Relaxed structures from a DFT study of AlI3 adsorbed on Mo(111)

They can include metastable forms and reference structures, such as a clean host or a free molecule. Learned potentials proposed many of the starting structures, and made any amorphous part.

A slab (AlI3Mo84), relaxed in rev-vdW-DF2 with the first 42 atoms held:
88
Lattice="11.7814 0 0 -5.8907 10.203 0 0 0 25" pbc="T T F"
Mo 9.257 0.486 6
Mo 1.683 1.943 6
Mo 5.891 3.401 6
Mo -1.683 4.859 6
Mo 2.525 6.316 6
Mo 6.732 7.774 6
Mo -0.841 9.231 6
Mo 6.732 0.972 6.909
Mo -0.841 2.429 6.909
Mo 3.366 3.887 6.909
Mo 7.574 5.344 6.909
Mo 0 6.802 6.909
Mo 4.208 8.26 6.909
Mo -3.366 9.717 6.909
Mo 0 0 7.818
Mo 4.208 1.458 7.818
Mo 8.415 2.915 7.818
Mo 0.842 4.373 7.818
Mo 5.049 5.83 7.818
Mo -2.525 7.288 7.818
Mo 1.683 8.745 7.818
Mo 9.257 0.486 8.727
Mo 1.683 1.943 8.727
Mo 5.891 3.401 8.727
Mo -1.683 4.859 8.727
Mo 2.525 6.316 8.727
Mo 6.732 7.774 8.727
Mo -0.841 9.231 8.727
Mo 6.732 0.972 9.636
Mo -0.841 2.429 9.636
Mo 3.366 3.887 9.636
Mo 7.574 5.344 9.636
Mo 0 6.802 9.636
Mo 4.208 8.26 9.636
Mo -3.366 9.717 9.636
Mo 0 0 10.545
Mo 4.208 1.458 10.545
Mo 8.415 2.915 10.545
Mo 0.842 4.373 10.545
Mo 5.049 5.83 10.545
Mo -2.525 7.288 10.545
Mo 1.683 8.745 10.545
Mo 9.263 0.49 11.468
Mo 1.686 1.938 11.468
Mo 5.892 3.393 11.469
Mo -1.691 4.863 11.466
Mo 2.524 6.315 11.463
Mo 6.737 7.777 11.468
Mo -0.847 9.234 11.468
Mo 6.73 0.962 12.396
Mo -0.839 2.425 12.394
Mo 3.367 3.875 12.4
Mo 7.569 5.342 12.394
Mo -0.008 6.801 12.398
Mo 4.21 8.26 12.399
Mo -3.369 9.713 12.401
Mo 0.835 4.37 13.236
Mo 5.049 5.829 13.238
Mo 1.677 8.745 13.239
Mo 4.199 1.468 13.296
Mo 8.412 2.914 13.29
Mo -2.513 7.286 13.298
Mo 5.876 10.192 13.296
Mo 2.522 6.309 14.181
Mo 9.236 0.468 14.272
Mo 1.663 1.951 14.271
Mo 5.88 3.416 14.276
Mo -1.669 4.852 14.27
Mo 6.727 7.753 14.267
Mo -0.833 9.238 14.271
Mo 6.726 0.968 15.019
Mo -0.846 2.425 15.018
Mo 7.57 5.345 15.018
Mo 4.189 8.23 15.048
Mo -3.375 9.714 15.015
Mo 3.346 3.91 15.051
Mo 0.025 6.796 15.053
Mo 4.187 1.46 15.741
Mo 8.407 2.912 15.732
Mo -2.526 7.289 15.743
Mo 5.878 10.19 15.742
Mo 5.106 5.811 15.849
Mo 1.645 8.801 15.848
Mo 0.781 4.318 15.854
Al 2.509 6.308 16.839
I 0.971 4.542 18.57
I 4.801 5.871 18.567
I 1.732 8.523 18.566

A slab (AlI3Mo84), relaxed in rev-vdW-DF2 with the first 42 atoms held:
88
Lattice="11.7814 0 0 -5.8907 10.203 0 0 0 25" pbc="T T F"
Mo 9.257 0.486 6
Mo 1.683 1.943 6
Mo 5.891 3.401 6
Mo -1.683 4.859 6
Mo 2.525 6.316 6
Mo 6.732 7.774 6
Mo -0.841 9.231 6
Mo 6.732 0.972 6.909
Mo -0.841 2.429 6.909
Mo 3.366 3.887 6.909
Mo 7.574 5.344 6.909
Mo 0 6.802 6.909
Mo 4.208 8.26 6.909
Mo -3.366 9.717 6.909
Mo 0 0 7.818
Mo 4.208 1.458 7.818
Mo 8.415 2.915 7.818
Mo 0.842 4.373 7.818
Mo 5.049 5.83 7.818
Mo -2.525 7.288 7.818
Mo 1.683 8.745 7.818
Mo 9.257 0.486 8.727
Mo 1.683 1.943 8.727
Mo 5.891 3.401 8.727
Mo -1.683 4.859 8.727
Mo 2.525 6.316 8.727
Mo 6.732 7.774 8.727
Mo -0.841 9.231 8.727
Mo 6.732 0.972 9.636
Mo -0.841 2.429 9.636
Mo 3.366 3.887 9.636
Mo 7.574 5.344 9.636
Mo 0 6.802 9.636
Mo 4.208 8.26 9.636
Mo -3.366 9.717 9.636
Mo 0 0 10.545
Mo 4.208 1.458 10.545
Mo 8.415 2.915 10.545
Mo 0.842 4.373 10.545
Mo 5.049 5.83 10.545
Mo -2.525 7.288 10.545
Mo 1.683 8.745 10.545
Mo 9.263 0.49 11.468
Mo 1.686 1.938 11.468
Mo 5.892 3.393 11.468
Mo -1.691 4.863 11.466
Mo 2.524 6.316 11.463
Mo 6.737 7.777 11.468
Mo -0.847 9.234 11.468
Mo 6.73 0.962 12.396
Mo -0.839 2.426 12.394
Mo 3.368 3.875 12.4
Mo 7.569 5.342 12.394
Mo -0.008 6.801 12.398
Mo 4.211 8.26 12.399
Mo -3.369 9.713 12.402
Mo 0.835 4.37 13.236
Mo 5.049 5.829 13.238
Mo 1.677 8.746 13.239
Mo 4.199 1.468 13.296
Mo 8.411 2.914 13.29
Mo -2.513 7.287 13.298
Mo 5.876 10.192 13.296
Mo 2.522 6.309 14.182
Mo 9.236 0.468 14.273
Mo 1.663 1.951 14.271
Mo 5.88 3.416 14.276
Mo -1.669 4.853 14.27
Mo 6.727 7.753 14.267
Mo -0.833 9.239 14.272
Mo 6.726 0.968 15.02
Mo -0.846 2.425 15.017
Mo 7.57 5.344 15.017
Mo 4.189 8.23 15.048
Mo -3.375 9.714 15.015
Mo 3.346 3.909 15.051
Mo 0.024 6.796 15.052
Mo 4.187 1.46 15.741
Mo 8.408 2.912 15.732
Mo -2.526 7.289 15.743
Mo 5.878 10.19 15.742
Mo 5.106 5.81 15.849
Mo 1.646 8.802 15.846
Mo 0.78 4.319 15.852
Al 2.509 6.308 16.841
I 0.977 4.539 18.569
I 4.807 5.859 18.566
I 1.743 8.515 18.566

A slab (AlI3Mo84), relaxed in rev-vdW-DF2 with the first 42 atoms held:
88
Lattice="11.7814 0 0 -5.8907 10.203 0 0 0 25" pbc="T T F"
Mo 9.257 0.486 6
Mo 1.683 1.943 6
Mo 5.891 3.401 6
Mo -1.683 4.859 6
Mo 2.525 6.316 6
Mo 6.732 7.774 6
Mo -0.841 9.231 6
Mo 6.732 0.972 6.909
Mo -0.841 2.429 6.909
Mo 3.366 3.887 6.909
Mo 7.574 5.344 6.909
Mo 0 6.802 6.909
Mo 4.208 8.26 6.909
Mo -3.366 9.717 6.909
Mo 0 0 7.818
Mo 4.208 1.458 7.818
Mo 8.415 2.915 7.818
Mo 0.842 4.373 7.818
Mo 5.049 5.83 7.818
Mo -2.525 7.288 7.818
Mo 1.683 8.745 7.818
Mo 9.257 0.486 8.727
Mo 1.683 1.943 8.727
Mo 5.891 3.401 8.727
Mo -1.683 4.859 8.727
Mo 2.525 6.316 8.727
Mo 6.732 7.774 8.727
Mo -0.841 9.231 8.727
Mo 6.732 0.972 9.636
Mo -0.841 2.429 9.636
Mo 3.366 3.887 9.636
Mo 7.574 5.344 9.636
Mo 0 6.802 9.636
Mo 4.208 8.26 9.636
Mo -3.366 9.717 9.636
Mo 0 0 10.545
Mo 4.208 1.458 10.545
Mo 8.415 2.915 10.545
Mo 0.842 4.373 10.545
Mo 5.049 5.83 10.545
Mo -2.525 7.288 10.545
Mo 1.683 8.745 10.545
Mo 9.257 0.486 11.477
Mo 1.678 1.939 11.463
Mo 5.897 3.399 11.461
Mo -1.688 4.859 11.468
Mo 2.522 6.322 11.462
Mo 6.735 7.778 11.47
Mo -0.84 9.227 11.47
Mo 3.365 3.882 12.325
Mo 6.724 0.965 12.403
Mo -0.841 2.431 12.404
Mo 7.563 5.344 12.399
Mo -0.001 6.788 12.4
Mo 4.21 8.249 12.403
Mo -3.361 9.718 12.401
Mo 11.774 0.001 13.298
Mo 4.197 1.474 13.254
Mo 8.41 2.912 13.298
Mo 0.856 4.367 13.258
Mo 5.033 5.814 13.255
Mo -2.529 7.286 13.299
Mo 1.679 8.743 13.298
Mo 1.68 1.943 14.239
Mo 5.881 3.398 14.234
Mo 2.519 6.306 14.235
Mo 9.249 0.482 14.296
Mo -1.674 4.852 14.267
Mo 6.713 7.758 14.269
Mo -0.856 9.241 14.273
Mo 6.691 0.977 15.031
Mo -0.823 2.45 15.035
Mo 3.361 3.881 15.017
Mo 7.541 5.341 15.025
Mo 0.006 6.775 15.026
Mo 4.208 8.218 15.03
Mo -3.362 9.737 15.027
Mo 8.406 2.914 15.737
Mo -2.538 7.282 15.735
Mo 1.67 8.741 15.736
Mo 5.881 10.194 15.736
Mo 4.203 1.446 15.845
Mo 0.818 4.368 15.846
Mo 5.041 5.83 15.845
Al 3.342 3.886 17.568
I 4.13 1.563 18.69
I 0.936 4.346 18.694
I 4.949 5.734 18.694
